Relaxed structures from a DFT study of an adlayer of Al(CH3) on Al-terminated RuAl(100)

They can include metastable forms and reference structures, such as a clean host or a free molecule. Learned potentials proposed many of the starting structures, and made any amorphous part.

A slab (Al53C5H15Ru36), relaxed in rev-vdW-DF2 with the first 48 atoms held:
109
Lattice="10.7907 0 0 -4.1503 9.9606 0 0 0 27.5" pbc="T T F"
Al 0 0 6
Al 4.15 0.83 6
Al 8.3 1.66 6
Al 1.66 2.49 6
Al 5.81 3.32 6
Al -0.83 4.15 6
Al 3.32 4.98 6
Al 7.471 5.81 6
Al 0.83 6.64 6
Al 4.98 7.471 6
Al -1.66 8.3 6
Al 2.49 9.131 6
Ru 2.075 0.415 7.496
Ru 6.225 1.245 7.496
Ru -0.415 2.075 7.496
Ru 3.735 2.905 7.496
Ru 7.886 3.735 7.496
Ru 1.245 4.565 7.496
Ru 5.395 5.395 7.496
Ru -1.245 6.225 7.496
Ru 2.905 7.056 7.496
Ru 7.055 7.886 7.496
Ru 0.415 8.716 7.496
Ru 4.565 9.546 7.496
Al 0 0 8.993
Al 4.15 0.83 8.993
Al 8.3 1.66 8.993
Al 1.66 2.49 8.993
Al 5.81 3.32 8.993
Al -0.83 4.15 8.993
Al 3.32 4.98 8.993
Al 7.471 5.81 8.993
Al 0.83 6.64 8.993
Al 4.98 7.471 8.993
Al -1.66 8.3 8.993
Al 2.49 9.131 8.993
Ru 2.075 0.415 10.489
Ru 6.225 1.245 10.489
Ru -0.415 2.075 10.489
Ru 3.735 2.905 10.489
Ru 7.886 3.735 10.489
Ru 1.245 4.565 10.489
Ru 5.395 5.395 10.489
Ru -1.245 6.225 10.489
Ru 2.905 7.056 10.489
Ru 7.055 7.886 10.489
Ru 0.415 8.716 10.489
Ru 4.565 9.546 10.489
Al 10.784 0.008 11.979
Al 4.11 0.847 11.967
Al 8.338 1.643 11.966
Al 1.668 2.482 11.98
Al 5.778 3.36 11.979
Al -0.825 4.147 11.954
Al 3.338 4.983 12.009
Al 7.457 5.814 11.96
Al 0.844 6.637 11.961
Al 4.963 7.466 12.008
Al -1.664 8.304 11.955
Al 2.522 9.092 11.979
Ru 6.223 1.246 13.353
Ru 2.096 0.417 13.539
Ru -0.437 2.072 13.538
Ru 7.899 3.734 13.46
Ru 1.228 4.561 13.483
Ru -1.245 6.225 13.524
Ru 7.073 7.889 13.483
Ru 0.404 8.719 13.463
Ru 3.745 2.883 13.633
Ru 5.409 5.383 13.614
Ru 2.892 7.069 13.615
Ru 4.557 9.565 13.627
Al 1.609 2.492 14.792
Al -0.833 4.141 14.784
Al 3.251 4.967 14.85
Al 7.505 5.811 14.779
Al 0.795 6.64 14.778
Al -1.656 8.309 14.783
Al -4.1 9.957 14.791
Al 4.242 0.768 14.901
Al 8.202 1.715 14.888
Al 5.919 3.245 14.86
Al 5.052 7.482 14.851
Al 2.384 9.21 14.861
Al 3.923 2.913 16.551
Al 5.226 5.32 16.59
Al 3.072 7.119 16.585
Al 4.372 9.517 16.555
Al 6.207 1.243 16.879
H 1.624 3.203 17.827
H 7.539 4.912 17.786
H 1.093 5.813 17.768
H 7.146 6.663 17.819
H 0.787 7.581 17.813
H 10.233 1.04 17.904
H 2.154 1.493 17.896
C 2.499 2.538 17.913
C 6.723 5.648 17.885
C 1.566 6.803 17.874
H 6.651 9.302 17.873
C 5.761 9.948 17.933
C 6.292 1.247 18.875
H 2.944 2.724 18.905
H 6.311 5.533 18.902
H 1.989 6.848 18.892
H 5.3 9.769 18.92
H 7.264 1.628 19.225
H 6.169 0.222 19.263
H 5.502 1.873 19.319

A slab (Al53C5H15Ru36), relaxed in rev-vdW-DF2 with the first 48 atoms held:
109
Lattice="10.7907 0 0 -4.1503 9.9606 0 0 0 27.5" pbc="T T F"
Al 0 0 6
Al 4.15 0.83 6
Al 8.3 1.66 6
Al 1.66 2.49 6
Al 5.81 3.32 6
Al -0.83 4.15 6
Al 3.32 4.98 6
Al 7.471 5.81 6
Al 0.83 6.64 6
Al 4.98 7.471 6
Al -1.66 8.3 6
Al 2.49 9.131 6
Ru 2.075 0.415 7.496
Ru 6.225 1.245 7.496
Ru -0.415 2.075 7.496
Ru 3.735 2.905 7.496
Ru 7.886 3.735 7.496
Ru 1.245 4.565 7.496
Ru 5.395 5.395 7.496
Ru -1.245 6.225 7.496
Ru 2.905 7.056 7.496
Ru 7.055 7.886 7.496
Ru 0.415 8.716 7.496
Ru 4.565 9.546 7.496
Al 0 0 8.993
Al 4.15 0.83 8.993
Al 8.3 1.66 8.993
Al 1.66 2.49 8.993
Al 5.81 3.32 8.993
Al -0.83 4.15 8.993
Al 3.32 4.98 8.993
Al 7.471 5.81 8.993
Al 0.83 6.64 8.993
Al 4.98 7.471 8.993
Al -1.66 8.3 8.993
Al 2.49 9.131 8.993
Ru 2.075 0.415 10.489
Ru 6.225 1.245 10.489
Ru -0.415 2.075 10.489
Ru 3.735 2.905 10.489
Ru 7.886 3.735 10.489
Ru 1.245 4.565 10.489
Ru 5.395 5.395 10.489
Ru -1.245 6.225 10.489
Ru 2.905 7.056 10.489
Ru 7.055 7.886 10.489
Ru 0.415 8.716 10.489
Ru 4.565 9.546 10.489
Al 10.776 0.003 11.961
Al 4.164 0.826 11.96
Al 8.283 1.657 12.009
Al 1.655 2.493 11.954
Al 5.843 3.28 11.979
Al -0.838 4.158 11.98
Al 3.283 4.997 11.966
Al 7.51 5.794 11.967
Al 0.837 6.632 11.98
Al 4.949 7.509 11.979
Al -1.657 8.297 11.955
Al 2.508 9.135 12.008
Ru 5.398 5.394 13.353
Ru 2.075 0.415 13.523
Ru -0.398 2.079 13.484
Ru 3.722 2.906 13.46
Ru 1.268 4.568 13.538
Ru -1.266 6.223 13.538
Ru 7.066 7.883 13.463
Ru 0.397 8.712 13.482
Ru 6.211 1.257 13.615
Ru 7.876 3.758 13.632
Ru 2.914 7.036 13.627
Ru 4.578 9.532 13.616
Al 0.034 0.001 14.778
Al 4.116 0.829 14.779
Al 8.37 1.673 14.849
Al 1.663 2.499 14.785
Al -0.778 4.148 14.792
Al 0.78 6.644 14.791
Al -1.665 8.292 14.783
Al 5.702 3.395 14.859
Al 3.419 4.925 14.888
Al 7.379 5.873 14.9
Al 5.087 7.391 14.862
Al 2.418 9.118 14.851
Al 7.699 3.727 16.548
Al 6.395 1.321 16.589
Al 3.1 7.082 16.557
Al 4.398 9.482 16.585
Al 5.416 5.396 16.879
H -0.331 0.865 17.825
H 4.069 1.718 17.766
H -0.738 3.511 17.752
H 6.729 9.081 17.758
H 0.339 9.935 17.834
C 4.896 0.997 17.883
C -1.657 4.105 17.899
H -1.385 5.171 17.942
H 1.359 5.61 17.881
C 1.723 6.647 17.945
H 0.858 7.329 17.926
C 5.903 9.803 17.874
H 5.301 1.139 18.9
H 8.732 3.822 18.887
C 5.324 5.37 18.875
H 2.208 6.766 18.928
H 5.499 9.663 18.892
H 4.454 4.782 19.21
H 6.228 4.925 19.321
H 5.218 6.391 19.274

A slab (Al54C6H18Ru36), relaxed in rev-vdW-DF2 with the first 48 atoms held:
114
Lattice="10.7907 0 0 -4.1503 9.9606 0 0 0 27.5" pbc="T T F"
Al 0 0 6
Al 4.15 0.83 6
Al 8.3 1.66 6
Al 1.66 2.49 6
Al 5.81 3.32 6
Al -0.83 4.15 6
Al 3.32 4.98 6
Al 7.471 5.81 6
Al 0.83 6.64 6
Al 4.98 7.471 6
Al -1.66 8.3 6
Al 2.49 9.131 6
Ru 2.075 0.415 7.496
Ru 6.225 1.245 7.496
Ru -0.415 2.075 7.496
Ru 3.735 2.905 7.496
Ru 7.886 3.735 7.496
Ru 1.245 4.565 7.496
Ru 5.395 5.395 7.496
Ru -1.245 6.225 7.496
Ru 2.905 7.056 7.496
Ru 7.055 7.886 7.496
Ru 0.415 8.716 7.496
Ru 4.565 9.546 7.496
Al 0 0 8.993
Al 4.15 0.83 8.993
Al 8.3 1.66 8.993
Al 1.66 2.49 8.993
Al 5.81 3.32 8.993
Al -0.83 4.15 8.993
Al 3.32 4.98 8.993
Al 7.471 5.81 8.993
Al 0.83 6.64 8.993
Al 4.98 7.471 8.993
Al -1.66 8.3 8.993
Al 2.49 9.131 8.993
Ru 2.075 0.415 10.489
Ru 6.225 1.245 10.489
Ru -0.415 2.075 10.489
Ru 3.735 2.905 10.489
Ru 7.886 3.735 10.489
Ru 1.245 4.565 10.489
Ru 5.395 5.395 10.489
Ru -1.245 6.225 10.489
Ru 2.905 7.056 10.489
Ru 7.055 7.886 10.489
Ru 0.415 8.716 10.489
Ru 4.565 9.546 10.489
Al 10.785 0.006 11.978
Al 4.122 0.842 11.967
Al 8.325 1.653 11.98
Al 1.657 2.485 11.978
Al 5.81 3.32 11.953
Al -0.825 4.155 11.977
Al 3.295 4.986 11.98
Al 7.497 5.799 11.966
Al 0.836 6.634 11.978
Al 4.951 7.504 11.992
Al -1.66 8.301 11.959
Al 2.519 9.097 11.992
Ru 6.226 1.249 13.394
Ru 5.393 5.392 13.396
Ru 2.1 0.414 13.544
Ru -0.437 2.067 13.518
Ru 1.266 4.573 13.518
Ru -1.27 6.226 13.543
Ru 7.068 7.878 13.478
Ru 0.402 8.723 13.478
Ru 3.723 2.893 13.6
Ru 7.899 3.747 13.592
Ru 2.901 7.064 13.652
Ru 4.57 9.538 13.652
Al 1.592 2.485 14.793
Al 5.812 3.319 14.773
Al -0.763 4.156 14.79
Al 0.775 6.645 14.788
Al -1.66 8.301 14.796
Al -4.095 9.957 14.788
Al 4.238 0.792 14.9
Al 8.217 1.652 14.879
Al 3.399 4.987 14.878
Al 7.384 5.845 14.892
Al 5.084 7.387 14.873
Al 2.387 9.217 14.873
Al 3.865 2.905 16.547
Al 7.753 3.724 16.547
Al 3.052 7.151 16.551
Al 4.413 9.444 16.558
Al 6.26 1.297 16.893
Al 5.353 5.335 16.887
H 1.022 5.815 17.63
H 6.747 9.37 17.779
H 1.963 1.692 17.912
H -0.773 3.457 17.886
C 1.642 6.688 17.897
C 5.796 9.91 17.929
H 10.157 1.028 17.981
C 2.508 2.646 17.993
C 9.08 4.021 18.013
H 1.786 3.473 18.052
H -1.471 5.087 18.138
H 0.978 7.546 18.085
H 2.144 6.44 18.847
C 6.128 1.095 18.878
H 3.066 2.622 18.945
H 8.612 3.666 18.947
C 5.554 5.57 18.862
H 5.407 9.594 18.912
H 5.477 0.242 19.13
H 6.192 6.445 19.071
H 7.118 0.913 19.328
H 6.022 4.691 19.333
H 4.579 5.735 19.349
H 5.702 1.995 19.352

A slab (Al54C6H18Ru36), relaxed in rev-vdW-DF2 with the first 48 atoms held:
114
Lattice="10.7907 0 0 -4.1503 9.9606 0 0 0 27.5" pbc="T T F"
Al 0 0 6
Al 4.15 0.83 6
Al 8.3 1.66 6
Al 1.66 2.49 6
Al 5.81 3.32 6
Al -0.83 4.15 6
Al 3.32 4.98 6
Al 7.471 5.81 6
Al 0.83 6.64 6
Al 4.98 7.471 6
Al -1.66 8.3 6
Al 2.49 9.131 6
Ru 2.075 0.415 7.496
Ru 6.225 1.245 7.496
Ru -0.415 2.075 7.496
Ru 3.735 2.905 7.496
Ru 7.886 3.735 7.496
Ru 1.245 4.565 7.496
Ru 5.395 5.395 7.496
Ru -1.245 6.225 7.496
Ru 2.905 7.056 7.496
Ru 7.055 7.886 7.496
Ru 0.415 8.716 7.496
Ru 4.565 9.546 7.496
Al 0 0 8.993
Al 4.15 0.83 8.993
Al 8.3 1.66 8.993
Al 1.66 2.49 8.993
Al 5.81 3.32 8.993
Al -0.83 4.15 8.993
Al 3.32 4.98 8.993
Al 7.471 5.81 8.993
Al 0.83 6.64 8.993
Al 4.98 7.471 8.993
Al -1.66 8.3 8.993
Al 2.49 9.131 8.993
Ru 2.075 0.415 10.489
Ru 6.225 1.245 10.489
Ru -0.415 2.075 10.489
Ru 3.735 2.905 10.489
Ru 7.886 3.735 10.489
Ru 1.245 4.565 10.489
Ru 5.395 5.395 10.489
Ru -1.245 6.225 10.489
Ru 2.905 7.056 10.489
Ru 7.055 7.886 10.489
Ru 0.415 8.716 10.489
Ru 4.565 9.546 10.489
Al 10.778 0.01 11.972
Al 4.139 0.84 11.959
Al 8.324 1.656 11.986
Al 1.649 2.489 11.965
Al 5.816 3.313 11.954
Al -0.834 4.156 11.99
Al 3.294 4.995 11.98
Al 7.501 5.797 11.972
Al 0.833 6.633 11.979
Al 4.954 7.496 11.987
Al -1.654 8.291 11.958
Al 2.517 9.106 11.991
Ru 6.236 1.246 13.441
Ru 5.4 5.387 13.4
Ru 2.092 0.408 13.514
Ru -0.423 2.083 13.519
Ru 3.71 2.902 13.539
Ru 1.246 4.568 13.523
Ru 7.07 7.885 13.471
Ru 0.408 8.727 13.482
Ru 7.894 3.745 13.608
Ru -1.265 6.216 13.558
Ru 2.903 7.063 13.634
Ru 4.575 9.524 13.635
Al 0.053 0.009 14.776
Al 4.196 0.821 14.829
Al 8.286 1.649 14.848
Al 1.615 2.479 14.777
Al 5.786 3.332 14.759
Al 0.783 6.647 14.78
Al -1.659 8.298 14.786
Al -0.771 4.151 14.898
Al 3.379 4.993 14.866
Al 7.398 5.865 14.892
Al 5.085 7.373 14.868
Al 2.397 9.196 14.886
Al 7.866 3.791 16.452
Al 4.442 9.431 16.541
Al 3.888 3.029 16.56
Al 3.071 7.154 16.573
Al 6.41 1.442 16.85
H -0.028 4.304 16.914
Al 5.46 5.333 16.898
C -1.045 4.057 17.298
H -0.076 0.723 17.565
H 0.705 7.002 17.745
H -0.899 3.127 17.871
C 5.837 9.923 17.897
H 1.729 2.95 18.049
H -1.251 4.885 17.997
C 1.736 6.691 17.991
C 2.728 2.49 18.095
H 2.61 1.399 18.164
H 1.727 5.615 18.223
H 6.396 9.029 18.215
C 5.938 0.972 18.734
H 5.135 0.219 18.763
H 9.48 0.378 18.785
C 5.462 5.569 18.882
H 2.018 7.24 18.905
H 3.213 2.843 19.02
H 6.819 0.546 19.242
H 6.077 6.443 19.155
H 5.606 1.853 19.306
H 4.45 5.725 19.29
H 5.898 4.686 19.38

A slab (Al54C6H18Ru36), relaxed in rev-vdW-DF2 with the first 48 atoms held:
114
Lattice="10.7907 0 0 -4.1503 9.9606 0 0 0 27.5" pbc="T T F"
Al 0 0 6
Al 4.15 0.83 6
Al 8.3 1.66 6
Al 1.66 2.49 6
Al 5.81 3.32 6
Al -0.83 4.15 6
Al 3.32 4.98 6
Al 7.471 5.81 6
Al 0.83 6.64 6
Al 4.98 7.471 6
Al -1.66 8.3 6
Al 2.49 9.131 6
Ru 2.075 0.415 7.496
Ru 6.225 1.245 7.496
Ru -0.415 2.075 7.496
Ru 3.735 2.905 7.496
Ru 7.886 3.735 7.496
Ru 1.245 4.565 7.496
Ru 5.395 5.395 7.496
Ru -1.245 6.225 7.496
Ru 2.905 7.056 7.496
Ru 7.055 7.886 7.496
Ru 0.415 8.716 7.496
Ru 4.565 9.546 7.496
Al 0 0 8.993
Al 4.15 0.83 8.993
Al 8.3 1.66 8.993
Al 1.66 2.49 8.993
Al 5.81 3.32 8.993
Al -0.83 4.15 8.993
Al 3.32 4.98 8.993
Al 7.471 5.81 8.993
Al 0.83 6.64 8.993
Al 4.98 7.471 8.993
Al -1.66 8.3 8.993
Al 2.49 9.131 8.993
Ru 2.075 0.415 10.489
Ru 6.225 1.245 10.489
Ru -0.415 2.075 10.489
Ru 3.735 2.905 10.489
Ru 7.886 3.735 10.489
Ru 1.245 4.565 10.489
Ru 5.395 5.395 10.489
Ru -1.245 6.225 10.489
Ru 2.905 7.056 10.489
Ru 7.055 7.886 10.489
Ru 0.415 8.716 10.489
Ru 4.565 9.546 10.489
Al -0.003 0.007 11.98
Al 4.119 0.843 11.972
Al 8.327 1.645 11.98
Al 1.664 2.484 11.99
Al 5.804 3.327 11.953
Al -0.819 4.152 11.965
Al 3.296 4.984 11.985
Al 7.483 5.801 11.959
Al 0.843 6.63 11.973
Al 4.953 7.496 11.991
Al -1.666 8.31 11.958
Al 2.517 9.104 11.987
Ru 6.22 1.253 13.399
Ru 5.385 5.394 13.437
Ru -0.416 2.072 13.524
Ru 7.911 3.738 13.539
Ru 1.254 4.557 13.521
Ru -1.263 6.232 13.515
Ru 7.063 7.873 13.483
Ru 0.401 8.716 13.472
Ru 2.095 0.424 13.558
Ru 3.727 2.895 13.607
Ru 2.896 7.077 13.636
Ru 4.568 9.539 13.635
Al 5.835 3.309 14.758
Al -0.785 4.162 14.778
Al 3.338 4.991 14.849
Al 7.422 5.819 14.833
Al 0.777 6.632 14.777
Al -1.661 8.303 14.786
Al -4.103 9.954 14.78
Al 4.224 0.775 14.892
Al 8.239 1.649 14.867
Al 1.602 2.49 14.898
Al 5.074 7.404 14.886
Al 2.386 9.228 14.87
Al 3.757 2.851 16.452
Al 3.03 7.169 16.542
Al 7.732 3.62 16.561
Al 4.398 9.447 16.573
Al 6.161 1.31 16.898
H 0.86 2.346 16.916
Al 5.216 5.201 16.855
C 1.879 2.58 17.3
H 0.924 5.898 17.576
H 6.761 9.594 17.754
H 1.741 3.506 17.882
C 1.636 6.678 17.898
H 2.08 1.744 17.991
H -0.884 3.705 18.03
C 5.731 9.913 17.993
C 8.897 4.14 18.098
H 9.895 1.03 18.217
H -1.8 5.232 18.197
H 1.059 7.567 18.198
C 5.675 5.658 18.746
H 2.145 6.287 18.796
H 6.467 6.422 18.784
C 6.161 1.073 18.883
H 5.441 9.373 18.91
H 8.431 3.75 19.018
H 5.547 0.198 19.155
H 7.173 0.918 19.289
H 6.019 4.776 19.308
H 4.787 6.066 19.258
H 5.725 1.956 19.381

A slab (Al54C6H18Ru36), relaxed in rev-vdW-DF2 with the first 48 atoms held:
114
Lattice="10.7907 0 0 -4.1503 9.9606 0 0 0 27.5" pbc="T T F"
Al 0 0 6
Al 4.15 0.83 6
Al 8.3 1.66 6
Al 1.66 2.49 6
Al 5.81 3.32 6
Al -0.83 4.15 6
Al 3.32 4.98 6
Al 7.471 5.81 6
Al 0.83 6.64 6
Al 4.98 7.471 6
Al -1.66 8.3 6
Al 2.49 9.131 6
Ru 2.075 0.415 7.496
Ru 6.225 1.245 7.496
Ru -0.415 2.075 7.496
Ru 3.735 2.905 7.496
Ru 7.886 3.735 7.496
Ru 1.245 4.565 7.496
Ru 5.395 5.395 7.496
Ru -1.245 6.225 7.496
Ru 2.905 7.056 7.496
Ru 7.055 7.886 7.496
Ru 0.415 8.716 7.496
Ru 4.565 9.546 7.496
Al 0 0 8.993
Al 4.15 0.83 8.993
Al 8.3 1.66 8.993
Al 1.66 2.49 8.993
Al 5.81 3.32 8.993
Al -0.83 4.15 8.993
Al 3.32 4.98 8.993
Al 7.471 5.81 8.993
Al 0.83 6.64 8.993
Al 4.98 7.471 8.993
Al -1.66 8.3 8.993
Al 2.49 9.131 8.993
Ru 2.075 0.415 10.489
Ru 6.225 1.245 10.489
Ru -0.415 2.075 10.489
Ru 3.735 2.905 10.489
Ru 7.886 3.735 10.489
Ru 1.245 4.565 10.489
Ru 5.395 5.395 10.489
Ru -1.245 6.225 10.489
Ru 2.905 7.056 10.489
Ru 7.055 7.886 10.489
Ru 0.415 8.716 10.489
Ru 4.565 9.546 10.489
Al 10.777 0.01 11.972
Al 4.139 0.84 11.958
Al 8.323 1.656 11.986
Al 1.649 2.489 11.964
Al 5.817 3.313 11.954
Al -0.835 4.156 11.99
Al 3.294 4.995 11.979
Al 7.501 5.797 11.972
Al 0.833 6.633 11.979
Al 4.954 7.496 11.987
Al -1.655 8.291 11.957
Al 2.517 9.106 11.992
Ru 6.236 1.247 13.443
Ru 5.399 5.387 13.399
Ru 2.092 0.408 13.512
Ru -0.424 2.084 13.519
Ru 3.709 2.902 13.539
Ru 1.246 4.568 13.523
Ru 7.069 7.885 13.47
Ru 0.407 8.727 13.482
Ru 7.893 3.746 13.609
Ru -1.266 6.216 13.558
Ru 2.902 7.063 13.633
Ru 4.575 9.524 13.636
Al 0.054 0.009 14.776
Al 4.195 0.82 14.827
Al 8.287 1.65 14.848
Al 1.615 2.478 14.777
Al 5.784 3.333 14.76
Al 0.783 6.646 14.779
Al -1.66 8.298 14.786
Al -0.772 4.151 14.898
Al 3.379 4.993 14.865
Al 7.395 5.866 14.891
Al 5.083 7.373 14.868
Al 2.396 9.194 14.885
Al 7.864 3.792 16.452
Al 4.439 9.43 16.541
Al 3.883 3.029 16.559
Al 3.07 7.152 16.573
Al 6.41 1.44 16.847
H -0.024 4.272 16.913
Al 5.457 5.332 16.899
C -1.051 4.081 17.3
H -0.214 0.843 17.654
H 0.705 7.022 17.75
H -0.936 3.175 17.918
C 5.827 9.914 17.906
H -1.238 4.946 17.957
C 1.732 6.694 17.99
H 2.565 1.394 18.128
C 2.717 2.483 18.086
H 1.733 2.975 18.058
H 6.514 9.071 18.084
H 1.708 5.617 18.213
H 5.11 0.22 18.745
C 5.923 0.964 18.726
H 9.463 0.17 18.858
C 5.452 5.565 18.883
H 2.025 7.231 18.908
H 3.218 2.796 19.017
H 6.796 0.524 19.236
H 6.038 6.458 19.158
H 5.598 1.845 19.302
H 4.435 5.689 19.29
H 5.914 4.695 19.38

A slab (Al55C7H21Ru36), relaxed in rev-vdW-DF2 with the first 48 atoms held:
119
Lattice="10.7907 0 0 -4.1503 9.9606 0 0 0 27.5" pbc="T T F"
Al 0 0 6
Al 4.15 0.83 6
Al 8.3 1.66 6
Al 1.66 2.49 6
Al 5.81 3.32 6
Al -0.83 4.15 6
Al 3.32 4.98 6
Al 7.471 5.81 6
Al 0.83 6.64 6
Al 4.98 7.471 6
Al -1.66 8.3 6
Al 2.49 9.131 6
Ru 2.075 0.415 7.496
Ru 6.225 1.245 7.496
Ru -0.415 2.075 7.496
Ru 3.735 2.905 7.496
Ru 7.886 3.735 7.496
Ru 1.245 4.565 7.496
Ru 5.395 5.395 7.496
Ru -1.245 6.225 7.496
Ru 2.905 7.056 7.496
Ru 7.055 7.886 7.496
Ru 0.415 8.716 7.496
Ru 4.565 9.546 7.496
Al 0 0 8.993
Al 4.15 0.83 8.993
Al 8.3 1.66 8.993
Al 1.66 2.49 8.993
Al 5.81 3.32 8.993
Al -0.83 4.15 8.993
Al 3.32 4.98 8.993
Al 7.471 5.81 8.993
Al 0.83 6.64 8.993
Al 4.98 7.471 8.993
Al -1.66 8.3 8.993
Al 2.49 9.131 8.993
Ru 2.075 0.415 10.489
Ru 6.225 1.245 10.489
Ru -0.415 2.075 10.489
Ru 3.735 2.905 10.489
Ru 7.886 3.735 10.489
Ru 1.245 4.565 10.489
Ru 5.395 5.395 10.489
Ru -1.245 6.225 10.489
Ru 2.905 7.056 10.489
Ru 7.055 7.886 10.489
Ru 0.415 8.716 10.489
Ru 4.565 9.546 10.489
Al 4.162 0.849 11.965
Al 8.298 1.619 11.973
Al 1.685 2.521 11.993
Al 5.775 3.301 11.972
Al -0.793 4.168 11.973
Al 3.294 4.949 11.992
Al 7.475 5.851 11.972
Al 0.818 6.621 11.965
Al 4.999 7.507 11.993
Al -1.673 8.283 11.965
Al 2.503 9.149 11.965
Al 6.621 9.926 11.994
Ru -0.426 2.083 13.44
Ru 7.887 3.735 13.398
Ru 5.405 5.389 13.432
Ru 2.092 0.404 13.455
Ru 6.234 1.26 13.505
Ru -1.254 6.211 13.505
Ru 2.887 7.067 13.455
Ru 0.415 8.716 13.519
Ru 3.741 2.904 13.644
Ru 1.242 4.568 13.646
Ru 7.059 7.88 13.642
Ru 4.56 9.549 13.643
Al 4.164 0.801 14.785
Al 0.816 6.67 14.785
Al -1.628 8.298 14.781
Al 2.456 9.134 14.782
Al 0.062 0.096 14.861
Al 8.292 1.742 14.894
Al 1.594 2.394 14.859
Al 5.889 3.348 14.892
Al -0.908 4.128 14.895
Al 3.391 5.078 14.859
Al 7.475 5.726 14.892
Al 4.918 7.37 14.86
Al 3.665 3.058 16.525
Al 1.318 4.412 16.528
Al 6.885 7.892 16.529
Al 4.737 9.537 16.532
Al -0.485 2.123 16.808
Al 7.888 3.729 16.826
Al 5.466 5.348 16.814
H 4.35 0.638 17.476
H 0.511 6.784 17.488
H 2.655 8.539 17.821
H -1.824 8.901 17.811
C 4.102 1.64 17.877
C 0.902 5.829 17.886
C -2.486 8.027 17.935
C 3.325 9.406 17.945
H 6.864 0.358 18.011
H -1.866 7.12 17.997
H 4.973 1.956 18.473
H 1.81 6.065 18.461
H 3.243 1.508 18.554
H 0.134 5.45 18.58
H 0.91 1.115 18.712
C 0.012 1.754 18.709
C 5.015 5.691 18.73
C 7.865 3.777 18.821
H 4.185 6.414 18.771
H -2.997 8.157 18.905
H 3.84 9.271 18.912
H 10.005 1.216 19.247
H 6.861 3.55 19.21
H 8.141 4.784 19.175
H 0.243 2.676 19.268
H 8.57 3.055 19.256
H 4.699 4.774 19.254
H 5.87 6.118 19.278

A slab (Al55C7H21Ru36), relaxed in rev-vdW-DF2 with the first 48 atoms held:
119
Lattice="10.7907 0 0 -4.1503 9.9606 0 0 0 27.5" pbc="T T F"
Al 0 0 6
Al 4.15 0.83 6
Al 8.3 1.66 6
Al 1.66 2.49 6
Al 5.81 3.32 6
Al -0.83 4.15 6
Al 3.32 4.98 6
Al 7.471 5.81 6
Al 0.83 6.64 6
Al 4.98 7.471 6
Al -1.66 8.3 6
Al 2.49 9.131 6
Ru 2.075 0.415 7.496
Ru 6.225 1.245 7.496
Ru -0.415 2.075 7.496
Ru 3.735 2.905 7.496
Ru 7.886 3.735 7.496
Ru 1.245 4.565 7.496
Ru 5.395 5.395 7.496
Ru -1.245 6.225 7.496
Ru 2.905 7.056 7.496
Ru 7.055 7.886 7.496
Ru 0.415 8.716 7.496
Ru 4.565 9.546 7.496
Al 0 0 8.993
Al 4.15 0.83 8.993
Al 8.3 1.66 8.993
Al 1.66 2.49 8.993
Al 5.81 3.32 8.993
Al -0.83 4.15 8.993
Al 3.32 4.98 8.993
Al 7.471 5.81 8.993
Al 0.83 6.64 8.993
Al 4.98 7.471 8.993
Al -1.66 8.3 8.993
Al 2.49 9.131 8.993
Ru 2.075 0.415 10.489
Ru 6.225 1.245 10.489
Ru -0.415 2.075 10.489
Ru 3.735 2.905 10.489
Ru 7.886 3.735 10.489
Ru 1.245 4.565 10.489
Ru 5.395 5.395 10.489
Ru -1.245 6.225 10.489
Ru 2.905 7.056 10.489
Ru 7.055 7.886 10.489
Ru 0.415 8.716 10.489
Ru 4.565 9.546 10.489
Al 4.162 0.849 11.965
Al 8.297 1.62 11.972
Al 1.686 2.521 11.992
Al 5.773 3.302 11.973
Al -0.794 4.169 11.973
Al 3.296 4.949 11.993
Al 7.473 5.851 11.973
Al 0.819 6.621 11.965
Al 4.999 7.505 11.994
Al -1.673 8.282 11.965
Al 2.503 9.148 11.964
Al 6.622 9.925 11.993
Ru -0.425 2.082 13.433
Ru 7.885 3.736 13.398
Ru 5.407 5.388 13.441
Ru 2.093 0.403 13.455
Ru 6.234 1.259 13.504
Ru -1.254 6.211 13.505
Ru 2.889 7.067 13.456
Ru 0.415 8.716 13.518
Ru 3.739 2.902 13.645
Ru 1.24 4.567 13.645
Ru 7.06 7.881 13.643
Ru 4.562 9.551 13.642
Al 4.164 0.8 14.786
Al 0.817 6.671 14.785
Al -1.627 8.297 14.78
Al 2.457 9.134 14.78
Al 0.063 0.1 14.862
Al 8.296 1.745 14.892
Al 1.591 2.393 14.857
Al 5.888 3.342 14.893
Al -0.909 4.123 14.893
Al 3.387 5.075 14.857
Al 7.479 5.729 14.896
Al 4.918 7.374 14.863
Al 3.663 3.058 16.528
Al 1.314 4.41 16.528
Al 6.881 7.898 16.534
Al 4.735 9.54 16.528
Al -0.486 2.126 16.813
Al 7.878 3.739 16.826
Al 5.462 5.345 16.808
H 4.648 0.756 17.483
H 0.182 6.612 17.527
H -1.685 8.705 17.74
H 2.539 8.665 17.736
C 4.09 1.629 17.869
C 0.89 5.837 17.871
C 3.319 9.42 17.94
C -2.518 8.017 17.969
H 6.977 0.427 18.111
H 1.808 6.335 18.217
H -2.095 7.029 18.205
H 3.165 1.255 18.335
C -0.038 1.776 18.728
H 4.724 2.068 18.658
H 0.414 5.357 18.743
C 4.977 5.722 18.71
H 4.096 6.384 18.719
H 0.845 1.118 18.765
C 7.913 3.687 18.822
H -3.006 8.411 18.876
H 3.811 9.112 18.879
H 7.869 2.645 19.176
H 8.847 4.132 19.202
H 5.791 6.234 19.248
H 9.927 1.27 19.254
H 0.198 2.701 19.278
H 7.07 4.235 19.262
H 4.72 4.806 19.266
